Relaxed structures from a DFT study of these cases:
- a single Ir adatom on Ir(111)
- a 2-atom Ir cluster on Ir(111)
- a 3-atom Ir cluster on Ir(111)
- a 4-atom Ir cluster on Ir(111)
- a 5-atom Ir cluster on Ir(111)
- a 6-atom Ir cluster on Ir(111)

They can include metastable forms and reference structures, such as a clean host or a free molecule. Learned potentials proposed many of the starting structures, and made any amorphous part.

A slab (Ir68), relaxed in PBEsol with the first 32 atoms held:
68
Lattice="10.834 0 0 5.417 9.3825 0 0 0 25.0764" pbc="T T F"
Ir 1.355 0.782 1.998
Ir 4.063 0.782 1.998
Ir 6.772 0.782 1.998
Ir 9.48 0.782 1.998
Ir 2.708 3.127 1.998
Ir 5.417 3.127 1.998
Ir 8.125 3.127 1.998
Ir 10.834 3.127 1.998
Ir 4.063 5.473 1.998
Ir 6.772 5.473 1.998
Ir 9.48 5.473 1.998
Ir 12.188 5.473 1.998
Ir 5.417 7.819 1.998
Ir 8.125 7.819 1.998
Ir 10.834 7.819 1.998
Ir 13.542 7.819 1.998
Ir 2.708 1.564 4.21
Ir 5.417 1.564 4.21
Ir 8.125 1.564 4.21
Ir 10.834 1.564 4.21
Ir 4.063 3.909 4.21
Ir 6.772 3.909 4.21
Ir 9.48 3.909 4.21
Ir 12.189 3.909 4.21
Ir 5.417 6.255 4.21
Ir 8.125 6.255 4.21
Ir 10.834 6.255 4.21
Ir 13.542 6.255 4.21
Ir 6.772 8.601 4.21
Ir 9.48 8.601 4.21
Ir 12.188 8.601 4.21
Ir 14.897 8.601 4.21
Ir 5.418 0 6.388
Ir 10.834 0.004 6.407
Ir 1.359 2.343 6.408
Ir 9.475 2.343 6.408
Ir 4.062 2.351 6.383
Ir 6.772 2.351 6.383
Ir 5.418 4.699 6.394
Ir 8.129 4.69 6.407
Ir 10.834 4.697 6.408
Ir 13.54 4.69 6.407
Ir 4.069 7.034 6.394
Ir 6.766 7.034 6.395
Ir 9.476 7.034 6.383
Ir 12.193 7.034 6.383
Ir 8.121 9.381 6.383
Ir 13.548 9.381 6.383
Ir 4.051 0.789 8.547
Ir 6.783 0.789 8.547
Ir 10.834 3.127 8.493
Ir 10.834 7.805 8.547
Ir 1.38 0.738 8.645
Ir 9.453 0.738 8.645
Ir 2.76 3.127 8.645
Ir 5.417 3.114 8.552
Ir 8.074 3.127 8.645
Ir 4.082 5.484 8.575
Ir 6.752 5.484 8.575
Ir 9.455 5.518 8.645
Ir 12.213 5.518 8.645
Ir 5.417 7.797 8.575
Ir 8.137 7.825 8.551
Ir 13.531 7.825 8.552
Ir 10.834 1.614 10.593
Ir 9.523 3.884 10.594
Ir 12.144 3.884 10.594
Ir 10.833 3.127 12.514

A slab (Ir69, net moment 4.5 μB), relaxed in r2SCAN+rVV10 with the first 32 atoms held:
69
Lattice="10.8442 0 0 5.4221 9.3913 0 0 0 25.1" pbc="T T F"
Ir 1.356 0.783 2
Ir 4.067 0.783 2
Ir 6.778 0.783 2
Ir 9.489 0.783 2
Ir 2.711 3.13 2
Ir 5.422 3.13 2
Ir 8.133 3.13 2
Ir 10.844 3.13 2
Ir 4.067 5.478 2
Ir 6.778 5.478 2
Ir 9.489 5.478 2
Ir 12.2 5.478 2
Ir 5.422 7.826 2
Ir 8.133 7.826 2
Ir 10.844 7.826 2
Ir 13.555 7.826 2
Ir 2.711 1.565 4.214
Ir 5.422 1.565 4.214
Ir 8.133 1.565 4.214
Ir 10.844 1.565 4.214
Ir 4.067 3.913 4.214
Ir 6.778 3.913 4.214
Ir 9.489 3.913 4.214
Ir 12.2 3.913 4.214
Ir 5.422 6.261 4.214
Ir 8.133 6.261 4.214
Ir 10.844 6.261 4.214
Ir 13.555 6.261 4.214
Ir 6.778 8.609 4.214
Ir 9.489 8.609 4.214
Ir 12.2 8.609 4.214
Ir 14.911 8.609 4.214
Ir 5.426 0.004 6.401
Ir 8.132 0.009 6.419
Ir 10.838 0.006 6.387
Ir 4.071 2.347 6.4
Ir 6.781 2.347 6.417
Ir 12.191 2.348 6.388
Ir 9.482 2.351 6.416
Ir 5.429 4.691 6.416
Ir 8.135 4.691 6.416
Ir 10.834 4.689 6.42
Ir 13.549 4.695 6.386
Ir 6.779 7.038 6.399
Ir 9.486 7.037 6.401
Ir 12.196 7.044 6.397
Ir 14.908 7.048 6.387
Ir 8.136 9.389 6.396
Ir 8.142 3.125 8.537
Ir 6.781 0.691 8.628
Ir 9.517 0.743 8.647
Ir 1.362 0.78 8.56
Ir 4.06 0.785 8.641
Ir 2.68 3.134 8.566
Ir 10.893 3.124 8.649
Ir 5.33 3.18 8.627
Ir 4.038 5.496 8.563
Ir 6.689 5.533 8.626
Ir 9.569 5.521 8.628
Ir 12.221 5.485 8.576
Ir 8.127 7.83 8.639
Ir 10.848 7.824 8.578
Ir 13.56 7.802 8.576
Ir 5.405 7.854 8.567
Ir 5.572 1.637 10.646
Ir 8.146 6.093 10.645
Ir 8.138 1.658 10.658
Ir 6.81 3.894 10.679
Ir 9.412 3.86 10.657

A slab (Ir69, net moment 2.1 μB), relaxed in r2SCAN+rVV10 with the first 32 atoms held:
69
Lattice="10.8442 0 0 5.4221 9.3913 0 0 0 25.1" pbc="T T F"
Ir 1.356 0.783 2
Ir 4.067 0.783 2
Ir 6.778 0.783 2
Ir 9.489 0.783 2
Ir 2.711 3.13 2
Ir 5.422 3.13 2
Ir 8.133 3.13 2
Ir 10.844 3.13 2
Ir 4.067 5.478 2
Ir 6.778 5.478 2
Ir 9.489 5.478 2
Ir 12.2 5.478 2
Ir 5.422 7.826 2
Ir 8.133 7.826 2
Ir 10.844 7.826 2
Ir 13.555 7.826 2
Ir 2.711 1.565 4.214
Ir 5.422 1.565 4.214
Ir 8.133 1.565 4.214
Ir 10.844 1.565 4.214
Ir 4.067 3.913 4.214
Ir 6.778 3.913 4.214
Ir 9.489 3.913 4.214
Ir 12.2 3.913 4.214
Ir 5.422 6.261 4.214
Ir 8.133 6.261 4.214
Ir 10.844 6.261 4.214
Ir 13.555 6.261 4.214
Ir 6.778 8.609 4.214
Ir 9.489 8.609 4.214
Ir 12.2 8.609 4.214
Ir 14.911 8.609 4.214
Ir 1.355 2.344 6.419
Ir 4.066 2.339 6.391
Ir 6.778 2.339 6.39
Ir 9.488 2.344 6.418
Ir 2.715 4.686 6.386
Ir 5.422 4.708 6.389
Ir 8.129 4.686 6.386
Ir 10.844 4.697 6.376
Ir 6.786 7.048 6.423
Ir 9.486 7.05 6.401
Ir 14.902 7.048 6.423
Ir 12.202 7.05 6.401
Ir 5.422 9.388 6.401
Ir 8.132 9.386 6.4
Ir 10.844 9.384 6.406
Ir 13.556 9.386 6.4
Ir 9.453 5.453 8.468
Ir 12.236 5.454 8.467
Ir 1.362 0.747 8.583
Ir 9.481 0.746 8.583
Ir 4.058 0.818 8.57
Ir 6.786 0.818 8.57
Ir 5.422 3.131 8.564
Ir 10.844 3.074 8.627
Ir 4.098 5.464 8.581
Ir 6.746 5.465 8.581
Ir 5.422 7.825 8.583
Ir 10.844 7.911 8.631
Ir 2.712 3.119 8.686
Ir 8.133 3.118 8.686
Ir 8.12 7.837 8.688
Ir 13.567 7.838 8.688
Ir 9.596 6.727 10.625
Ir 12.094 6.729 10.624
Ir 9.585 4.174 10.663
Ir 12.102 4.175 10.663
Ir 10.844 5.476 12.459

A slab (Ir69, net moment 1.6 μB), relaxed in RPBE with the first 32 atoms held:
69
Lattice="10.9924 0 0 5.4962 9.5197 0 0 0 25.4431" pbc="T T F"
Ir 1.375 0.794 2.027
Ir 4.122 0.794 2.027
Ir 6.871 0.794 2.027
Ir 9.619 0.794 2.027
Ir 2.748 3.173 2.027
Ir 5.496 3.173 2.027
Ir 8.244 3.173 2.027
Ir 10.992 3.173 2.027
Ir 4.122 5.553 2.027
Ir 6.871 5.553 2.027
Ir 9.619 5.553 2.027
Ir 12.367 5.553 2.027
Ir 5.496 7.933 2.027
Ir 8.244 7.933 2.027
Ir 10.992 7.933 2.027
Ir 13.74 7.933 2.027
Ir 2.748 1.586 4.272
Ir 5.496 1.586 4.272
Ir 8.244 1.586 4.272
Ir 10.992 1.586 4.272
Ir 4.122 3.966 4.272
Ir 6.871 3.966 4.272
Ir 9.619 3.966 4.272
Ir 12.367 3.966 4.272
Ir 5.496 6.347 4.272
Ir 8.244 6.347 4.272
Ir 10.992 6.347 4.272
Ir 13.74 6.347 4.272
Ir 6.871 8.727 4.272
Ir 9.619 8.727 4.272
Ir 12.367 8.727 4.272
Ir 15.115 8.727 4.272
Ir 5.504 0.007 6.487
Ir 8.245 0.013 6.504
Ir 10.987 0.009 6.47
Ir 4.129 2.381 6.48
Ir 6.877 2.38 6.505
Ir 9.611 2.385 6.508
Ir 12.356 2.381 6.47
Ir 5.506 4.754 6.502
Ir 8.247 4.755 6.506
Ir 10.982 4.754 6.504
Ir 13.734 4.76 6.469
Ir 6.873 7.134 6.48
Ir 9.616 7.13 6.487
Ir 12.364 7.141 6.477
Ir 15.111 7.145 6.468
Ir 8.252 9.516 6.484
Ir 1.381 0.789 8.672
Ir 2.714 3.173 8.674
Ir 5.388 3.227 8.748
Ir 8.244 3.173 8.658
Ir 4.088 5.572 8.673
Ir 6.769 5.62 8.748
Ir 9.705 5.601 8.75
Ir 12.389 5.564 8.686
Ir 10.996 7.931 8.687
Ir 13.742 7.91 8.685
Ir 5.478 7.961 8.674
Ir 6.872 0.694 8.75
Ir 9.652 0.75 8.774
Ir 4.119 0.8 8.752
Ir 11.046 3.167 8.772
Ir 8.237 7.933 8.753
Ir 5.681 1.674 10.801
Ir 8.28 1.682 10.793
Ir 9.553 3.89 10.794
Ir 6.889 3.957 10.804
Ir 8.261 6.145 10.801

A slab (Ir69), relaxed in PBEsol with the first 32 atoms held:
69
Lattice="10.834 0 0 5.417 9.3825 0 0 0 25.0764" pbc="T T F"
Ir 1.355 0.782 1.998
Ir 4.063 0.782 1.998
Ir 6.772 0.782 1.998
Ir 9.48 0.782 1.998
Ir 2.708 3.127 1.998
Ir 5.417 3.127 1.998
Ir 8.125 3.127 1.998
Ir 10.834 3.127 1.998
Ir 4.063 5.473 1.998
Ir 6.772 5.473 1.998
Ir 9.48 5.473 1.998
Ir 12.188 5.473 1.998
Ir 5.417 7.819 1.998
Ir 8.125 7.819 1.998
Ir 10.834 7.819 1.998
Ir 13.542 7.819 1.998
Ir 2.708 1.564 4.21
Ir 5.417 1.564 4.21
Ir 8.125 1.564 4.21
Ir 10.834 1.564 4.21
Ir 4.063 3.909 4.21
Ir 6.772 3.909 4.21
Ir 9.48 3.909 4.21
Ir 12.189 3.909 4.21
Ir 5.417 6.255 4.21
Ir 8.125 6.255 4.21
Ir 10.834 6.255 4.21
Ir 13.542 6.255 4.21
Ir 6.772 8.601 4.21
Ir 9.48 8.601 4.21
Ir 12.188 8.601 4.21
Ir 14.897 8.601 4.21
Ir 5.423 0.004 6.399
Ir 8.127 0.009 6.413
Ir 10.829 0.007 6.382
Ir 4.066 2.344 6.392
Ir 6.774 2.344 6.414
Ir 9.474 2.349 6.417
Ir 12.18 2.346 6.382
Ir 5.423 4.688 6.404
Ir 8.129 4.69 6.414
Ir 10.827 4.685 6.413
Ir 13.537 4.692 6.384
Ir 6.774 7.035 6.392
Ir 9.479 7.03 6.399
Ir 12.187 7.038 6.394
Ir 14.893 7.042 6.384
Ir 8.131 9.379 6.391
Ir 8.124 3.128 8.533
Ir 6.777 0.693 8.619
Ir 9.513 0.744 8.643
Ir 1.363 0.777 8.552
Ir 4.06 0.786 8.63
Ir 2.68 3.127 8.557
Ir 10.884 3.118 8.643
Ir 5.32 3.18 8.611
Ir 4.034 5.49 8.555
Ir 6.677 5.531 8.611
Ir 9.559 5.513 8.619
Ir 12.208 5.481 8.568
Ir 5.403 7.844 8.557
Ir 8.121 7.82 8.63
Ir 10.839 7.816 8.572
Ir 13.546 7.798 8.568
Ir 5.592 1.652 10.637
Ir 8.15 1.661 10.635
Ir 9.408 3.84 10.635
Ir 6.787 3.901 10.643
Ir 8.137 6.059 10.637

A slab (Ir69), relaxed in RPBE with the first 32 atoms held:
69
Lattice="10.9924 0 0 5.4962 9.5197 0 0 0 25.4431" pbc="T T F"
Ir 1.375 0.794 2.027
Ir 4.122 0.794 2.027
Ir 6.871 0.794 2.027
Ir 9.619 0.794 2.027
Ir 2.748 3.173 2.027
Ir 5.496 3.173 2.027
Ir 8.244 3.173 2.027
Ir 10.992 3.173 2.027
Ir 4.122 5.553 2.027
Ir 6.871 5.553 2.027
Ir 9.619 5.553 2.027
Ir 12.367 5.553 2.027
Ir 5.496 7.933 2.027
Ir 8.244 7.933 2.027
Ir 10.992 7.933 2.027
Ir 13.74 7.933 2.027
Ir 2.748 1.586 4.272
Ir 5.496 1.586 4.272
Ir 8.244 1.586 4.272
Ir 10.992 1.586 4.272
Ir 4.122 3.966 4.272
Ir 6.871 3.966 4.272
Ir 9.619 3.966 4.272
Ir 12.367 3.966 4.272
Ir 5.496 6.347 4.272
Ir 8.244 6.347 4.272
Ir 10.992 6.347 4.272
Ir 13.74 6.347 4.272
Ir 6.871 8.727 4.272
Ir 9.619 8.727 4.272
Ir 12.367 8.727 4.272
Ir 15.115 8.727 4.272
Ir 1.374 2.377 6.506
Ir 4.121 2.372 6.475
Ir 6.872 2.372 6.475
Ir 9.618 2.377 6.506
Ir 2.752 4.751 6.47
Ir 5.496 4.772 6.472
Ir 8.24 4.751 6.47
Ir 10.993 4.762 6.46
Ir 6.879 7.146 6.508
Ir 9.616 7.146 6.487
Ir 12.369 7.146 6.487
Ir 15.106 7.146 6.508
Ir 5.496 9.517 6.486
Ir 8.244 9.514 6.484
Ir 10.993 9.512 6.492
Ir 13.741 9.514 6.484
Ir 9.582 5.526 8.573
Ir 12.403 5.526 8.573
Ir 1.382 0.754 8.695
Ir 4.112 0.832 8.682
Ir 6.881 0.832 8.682
Ir 9.611 0.753 8.695
Ir 10.993 3.12 8.737
Ir 5.496 3.176 8.677
Ir 4.158 5.539 8.692
Ir 6.835 5.54 8.692
Ir 5.496 7.933 8.696
Ir 10.992 8.025 8.749
Ir 2.746 3.162 8.822
Ir 8.246 3.163 8.822
Ir 8.234 7.944 8.82
Ir 13.751 7.945 8.82
Ir 9.718 4.238 10.804
Ir 12.266 4.238 10.804
Ir 9.726 6.811 10.761
Ir 12.26 6.811 10.761
Ir 10.992 5.553 12.631

A slab (Ir69), relaxed in PBEsol with the first 32 atoms held:
69
Lattice="10.834 0 0 5.417 9.3825 0 0 0 25.0764" pbc="T T F"
Ir 1.355 0.782 1.998
Ir 4.063 0.782 1.998
Ir 6.772 0.782 1.998
Ir 9.48 0.782 1.998
Ir 2.708 3.127 1.998
Ir 5.417 3.127 1.998
Ir 8.125 3.127 1.998
Ir 10.834 3.127 1.998
Ir 4.063 5.473 1.998
Ir 6.772 5.473 1.998
Ir 9.48 5.473 1.998
Ir 12.188 5.473 1.998
Ir 5.417 7.819 1.998
Ir 8.125 7.819 1.998
Ir 10.834 7.819 1.998
Ir 13.542 7.819 1.998
Ir 2.708 1.564 4.21
Ir 5.417 1.564 4.21
Ir 8.125 1.564 4.21
Ir 10.834 1.564 4.21
Ir 4.063 3.909 4.21
Ir 6.772 3.909 4.21
Ir 9.48 3.909 4.21
Ir 12.189 3.909 4.21
Ir 5.417 6.255 4.21
Ir 8.125 6.255 4.21
Ir 10.834 6.255 4.21
Ir 13.542 6.255 4.21
Ir 6.772 8.601 4.21
Ir 9.48 8.601 4.21
Ir 12.188 8.601 4.21
Ir 14.897 8.601 4.21
Ir 1.356 2.342 6.416
Ir 4.062 2.339 6.388
Ir 6.772 2.339 6.388
Ir 9.478 2.342 6.416
Ir 2.716 4.681 6.381
Ir 5.417 4.704 6.386
Ir 8.119 4.681 6.381
Ir 10.834 4.691 6.368
Ir 6.78 7.043 6.42
Ir 9.477 7.045 6.395
Ir 12.191 7.045 6.395
Ir 14.888 7.043 6.42
Ir 5.417 9.379 6.397
Ir 8.125 9.377 6.397
Ir 10.834 9.378 6.402
Ir 13.543 9.377 6.397
Ir 9.447 5.447 8.45
Ir 12.221 5.447 8.45
Ir 1.361 0.747 8.574
Ir 9.474 0.747 8.574
Ir 4.054 0.818 8.562
Ir 6.78 0.818 8.562
Ir 5.417 3.13 8.555
Ir 10.834 3.079 8.613
Ir 4.093 5.461 8.575
Ir 6.742 5.461 8.575
Ir 5.417 7.819 8.575
Ir 10.834 7.905 8.622
Ir 2.707 3.118 8.69
Ir 8.127 3.118 8.69
Ir 8.115 7.831 8.688
Ir 13.554 7.831 8.688
Ir 9.578 4.176 10.648
Ir 12.09 4.176 10.649
Ir 9.585 6.713 10.606
Ir 12.085 6.713 10.606
Ir 10.834 5.473 12.44

A slab (Ir70, net moment 4.9 μB), relaxed in r2SCAN+rVV10 with the first 32 atoms held:
70
Lattice="10.8442 0 0 5.4221 9.3913 0 0 0 25.1" pbc="T T F"
Ir 1.356 0.783 2
Ir 4.067 0.783 2
Ir 6.778 0.783 2
Ir 9.489 0.783 2
Ir 2.711 3.13 2
Ir 5.422 3.13 2
Ir 8.133 3.13 2
Ir 10.844 3.13 2
Ir 4.067 5.478 2
Ir 6.778 5.478 2
Ir 9.489 5.478 2
Ir 12.2 5.478 2
Ir 5.422 7.826 2
Ir 8.133 7.826 2
Ir 10.844 7.826 2
Ir 13.555 7.826 2
Ir 2.711 1.565 4.214
Ir 5.422 1.565 4.214
Ir 8.133 1.565 4.214
Ir 10.844 1.565 4.214
Ir 4.067 3.913 4.214
Ir 6.778 3.913 4.214
Ir 9.489 3.913 4.214
Ir 12.2 3.913 4.214
Ir 5.422 6.261 4.214
Ir 8.133 6.261 4.214
Ir 10.844 6.261 4.214
Ir 13.555 6.261 4.214
Ir 6.778 8.609 4.214
Ir 9.489 8.609 4.214
Ir 12.2 8.609 4.214
Ir 14.911 8.609 4.214
Ir 5.418 0.001 6.385
Ir 8.136 0.002 6.386
Ir 1.354 2.347 6.405
Ir 4.067 2.353 6.397
Ir 6.777 2.357 6.419
Ir 9.486 2.352 6.397
Ir 2.716 4.694 6.397
Ir 5.426 4.698 6.42
Ir 8.127 4.698 6.419
Ir 10.837 4.694 6.397
Ir 4.074 7.038 6.418
Ir 6.777 7.037 6.419
Ir 9.478 7.037 6.418
Ir 12.199 7.039 6.385
Ir 5.425 9.386 6.397
Ir 8.128 9.386 6.397
Ir 6.778 5.478 8.534
Ir 1.356 0.782 8.636
Ir 4.074 0.779 8.572
Ir 6.778 0.754 8.566
Ir 9.483 0.779 8.573
Ir 5.42 3.043 8.634
Ir 8.136 3.042 8.634
Ir 2.712 3.131 8.636
Ir 10.844 3.131 8.636
Ir 3.99 5.52 8.634
Ir 9.566 5.52 8.635
Ir 12.201 5.487 8.572
Ir 10.867 7.839 8.566
Ir 13.531 7.841 8.566
Ir 5.347 7.872 8.634
Ir 8.208 7.872 8.635
Ir 4.213 3.998 10.669
Ir 6.777 3.974 10.686
Ir 9.341 3.997 10.667
Ir 5.475 6.23 10.686
Ir 8.08 6.23 10.686
Ir 6.777 8.439 10.668

A slab (Ir70, net moment 4.2 μB), relaxed in r2SCAN+rVV10 with the first 32 atoms held:
70
Lattice="10.8442 0 0 5.4221 9.3913 0 0 0 25.1" pbc="T T F"
Ir 1.356 0.783 2
Ir 4.067 0.783 2
Ir 6.778 0.783 2
Ir 9.489 0.783 2
Ir 2.711 3.13 2
Ir 5.422 3.13 2
Ir 8.133 3.13 2
Ir 10.844 3.13 2
Ir 4.067 5.478 2
Ir 6.778 5.478 2
Ir 9.489 5.478 2
Ir 12.2 5.478 2
Ir 5.422 7.826 2
Ir 8.133 7.826 2
Ir 10.844 7.826 2
Ir 13.555 7.826 2
Ir 2.711 1.565 4.214
Ir 5.422 1.565 4.214
Ir 8.133 1.565 4.214
Ir 10.844 1.565 4.214
Ir 4.067 3.913 4.214
Ir 6.778 3.913 4.214
Ir 9.489 3.913 4.214
Ir 12.2 3.913 4.214
Ir 5.422 6.261 4.214
Ir 8.133 6.261 4.214
Ir 10.844 6.261 4.214
Ir 13.555 6.261 4.214
Ir 6.778 8.609 4.214
Ir 9.489 8.609 4.214
Ir 12.2 8.609 4.214
Ir 14.911 8.609 4.214
Ir 0.001 0.001 6.412
Ir 2.711 0 6.405
Ir 8.136 0 6.394
Ir 1.355 2.346 6.411
Ir 6.783 2.34 6.386
Ir 9.492 2.346 6.413
Ir 4.072 2.352 6.424
Ir 2.723 4.693 6.389
Ir 5.441 4.685 6.389
Ir 8.142 4.695 6.386
Ir 10.845 4.693 6.394
Ir 4.075 7.034 6.389
Ir 6.776 7.036 6.424
Ir 9.491 7.043 6.406
Ir 12.199 7.044 6.391
Ir 10.845 9.389 6.407
Ir 12.165 5.445 8.501
Ir 4.088 5.466 8.516
Ir 13.566 7.872 8.502
Ir 1.362 0.78 8.583
Ir 4.075 0.751 8.586
Ir 6.768 0.824 8.578
Ir 8.121 3.138 8.57
Ir 9.449 5.466 8.577
Ir 8.165 7.833 8.585
Ir 9.489 0.785 8.674
Ir 2.688 3.077 8.652
Ir 5.436 3.09 8.673
Ir 10.843 3.129 8.674
Ir 6.82 5.486 8.674
Ir 10.816 7.843 8.66
Ir 5.457 7.872 8.653
Ir 4.029 4.024 10.632
Ir 5.308 6.237 10.634
Ir 12.45 6.897 10.553
Ir 12.368 4.328 10.729
Ir 14.635 8.254 10.729
Ir 14.129 5.93 12.093

A slab (Ir70), relaxed in RPBE with the first 32 atoms held:
70
Lattice="10.9924 0 0 5.4962 9.5197 0 0 0 25.4431" pbc="T T F"
Ir 1.375 0.794 2.027
Ir 4.122 0.794 2.027
Ir 6.871 0.794 2.027
Ir 9.619 0.794 2.027
Ir 2.748 3.173 2.027
Ir 5.496 3.173 2.027
Ir 8.244 3.173 2.027
Ir 10.992 3.173 2.027
Ir 4.122 5.553 2.027
Ir 6.871 5.553 2.027
Ir 9.619 5.553 2.027
Ir 12.367 5.553 2.027
Ir 5.496 7.933 2.027
Ir 8.244 7.933 2.027
Ir 10.992 7.933 2.027
Ir 13.74 7.933 2.027
Ir 2.748 1.586 4.272
Ir 5.496 1.586 4.272
Ir 8.244 1.586 4.272
Ir 10.992 1.586 4.272
Ir 4.122 3.966 4.272
Ir 6.871 3.966 4.272
Ir 9.619 3.966 4.272
Ir 12.367 3.966 4.272
Ir 5.496 6.347 4.272
Ir 8.244 6.347 4.272
Ir 10.992 6.347 4.272
Ir 13.74 6.347 4.272
Ir 6.871 8.727 4.272
Ir 9.619 8.727 4.272
Ir 12.367 8.727 4.272
Ir 15.115 8.727 4.272
Ir 5.494 0.001 6.467
Ir 8.247 0.001 6.467
Ir 1.374 2.38 6.493
Ir 4.126 2.387 6.481
Ir 6.87 2.392 6.501
Ir 9.615 2.387 6.481
Ir 2.756 4.759 6.481
Ir 5.504 4.764 6.513
Ir 8.237 4.764 6.513
Ir 10.984 4.759 6.481
Ir 4.132 7.134 6.501
Ir 6.87 7.131 6.513
Ir 9.608 7.134 6.501
Ir 12.366 7.137 6.467
Ir 5.501 9.513 6.481
Ir 8.24 9.513 6.481
Ir 1.374 0.791 8.749
Ir 4.128 0.79 8.679
Ir 6.871 0.763 8.675
Ir 9.613 0.79 8.679
Ir 2.75 3.175 8.749
Ir 10.991 3.175 8.749
Ir 6.87 5.553 8.667
Ir 12.367 5.56 8.679
Ir 11.019 7.948 8.675
Ir 13.714 7.948 8.675
Ir 5.494 3.073 8.754
Ir 8.247 3.073 8.754
Ir 4.034 5.601 8.754
Ir 9.707 5.601 8.754
Ir 5.411 7.986 8.754
Ir 8.33 7.986 8.754
Ir 6.87 4.007 10.818
Ir 4.302 4.071 10.828
Ir 9.438 4.071 10.828
Ir 5.531 6.326 10.818
Ir 8.209 6.326 10.818
Ir 6.87 8.518 10.828

A slab (Ir70), relaxed in PBEsol with the first 32 atoms held:
70
Lattice="10.834 0 0 5.417 9.3825 0 0 0 25.0764" pbc="T T F"
Ir 1.355 0.782 1.998
Ir 4.063 0.782 1.998
Ir 6.772 0.782 1.998
Ir 9.48 0.782 1.998
Ir 2.708 3.127 1.998
Ir 5.417 3.127 1.998
Ir 8.125 3.127 1.998
Ir 10.834 3.127 1.998
Ir 4.063 5.473 1.998
Ir 6.772 5.473 1.998
Ir 9.48 5.473 1.998
Ir 12.188 5.473 1.998
Ir 5.417 7.819 1.998
Ir 8.125 7.819 1.998
Ir 10.834 7.819 1.998
Ir 13.542 7.819 1.998
Ir 2.708 1.564 4.21
Ir 5.417 1.564 4.21
Ir 8.125 1.564 4.21
Ir 10.834 1.564 4.21
Ir 4.063 3.909 4.21
Ir 6.772 3.909 4.21
Ir 9.48 3.909 4.21
Ir 12.189 3.909 4.21
Ir 5.417 6.255 4.21
Ir 8.125 6.255 4.21
Ir 10.834 6.255 4.21
Ir 13.542 6.255 4.21
Ir 6.772 8.601 4.21
Ir 9.48 8.601 4.21
Ir 12.188 8.601 4.21
Ir 14.897 8.601 4.21
Ir 5.415 0.001 6.382
Ir 8.128 0.001 6.382
Ir 1.354 2.346 6.401
Ir 4.064 2.352 6.392
Ir 6.771 2.354 6.407
Ir 9.479 2.352 6.392
Ir 2.714 4.689 6.392
Ir 5.422 4.694 6.421
Ir 8.121 4.694 6.421
Ir 10.829 4.689 6.392
Ir 4.07 7.033 6.407
Ir 6.771 7.031 6.421
Ir 9.473 7.033 6.408
Ir 12.188 7.034 6.382
Ir 5.422 9.379 6.392
Ir 8.121 9.379 6.392
Ir 6.771 5.473 8.544
Ir 1.354 0.78 8.628
Ir 4.068 0.779 8.563
Ir 6.771 0.755 8.557
Ir 9.475 0.779 8.563
Ir 5.417 3.035 8.622
Ir 8.126 3.035 8.622
Ir 2.71 3.128 8.628
Ir 10.832 3.128 8.628
Ir 3.983 5.519 8.622
Ir 9.56 5.519 8.622
Ir 12.188 5.479 8.563
Ir 10.858 7.832 8.557
Ir 13.519 7.832 8.557
Ir 5.337 7.865 8.622
Ir 8.205 7.865 8.622
Ir 4.234 4.008 10.661
Ir 6.771 3.953 10.662
Ir 9.308 4.008 10.661
Ir 5.455 6.233 10.662
Ir 8.088 6.233 10.662
Ir 6.771 8.403 10.661

A slab (Ir70, net moment 2.1 μB), relaxed in RPBE with the first 32 atoms held:
70
Lattice="10.9924 0 0 5.4962 9.5197 0 0 0 25.4431" pbc="T T F"
Ir 1.375 0.794 2.027
Ir 4.122 0.794 2.027
Ir 6.871 0.794 2.027
Ir 9.619 0.794 2.027
Ir 2.748 3.173 2.027
Ir 5.496 3.173 2.027
Ir 8.244 3.173 2.027
Ir 10.992 3.173 2.027
Ir 4.122 5.553 2.027
Ir 6.871 5.553 2.027
Ir 9.619 5.553 2.027
Ir 12.367 5.553 2.027
Ir 5.496 7.933 2.027
Ir 8.244 7.933 2.027
Ir 10.992 7.933 2.027
Ir 13.74 7.933 2.027
Ir 2.748 1.586 4.272
Ir 5.496 1.586 4.272
Ir 8.244 1.586 4.272
Ir 10.992 1.586 4.272
Ir 4.122 3.966 4.272
Ir 6.871 3.966 4.272
Ir 9.619 3.966 4.272
Ir 12.367 3.966 4.272
Ir 5.496 6.347 4.272
Ir 8.244 6.347 4.272
Ir 10.992 6.347 4.272
Ir 13.74 6.347 4.272
Ir 6.871 8.727 4.272
Ir 9.619 8.727 4.272
Ir 12.367 8.727 4.272
Ir 15.115 8.727 4.272
Ir 0.002 0 6.497
Ir 8.248 0 6.478
Ir 1.375 2.378 6.496
Ir 4.127 2.387 6.51
Ir 6.875 2.374 6.469
Ir 9.623 2.377 6.497
Ir 5.514 4.75 6.475
Ir 2.759 4.758 6.479
Ir 8.252 4.759 6.469
Ir 10.994 4.756 6.478
Ir 4.129 7.131 6.479
Ir 6.867 7.132 6.51
Ir 9.623 7.139 6.49
Ir 12.368 7.139 6.476
Ir 8.247 9.518 6.488
Ir 10.996 9.516 6.49
Ir 4.146 5.54 8.63
Ir 12.322 5.521 8.616
Ir 13.746 7.988 8.616
Ir 1.383 0.788 8.694
Ir 4.134 0.755 8.695
Ir 6.86 0.839 8.687
Ir 8.23 3.182 8.681
Ir 9.574 5.539 8.687
Ir 8.283 7.942 8.695
Ir 9.623 0.796 8.792
Ir 2.728 3.116 8.769
Ir 5.508 3.126 8.806
Ir 10.993 3.168 8.791
Ir 6.917 5.566 8.806
Ir 10.974 7.944 8.779
Ir 5.536 7.979 8.769
Ir 12.701 6.947 10.704
Ir 4.076 4.088 10.766
Ir 5.369 6.326 10.766
Ir 12.534 4.378 10.877
Ir 14.843 8.375 10.877
Ir 14.357 5.991 12.308
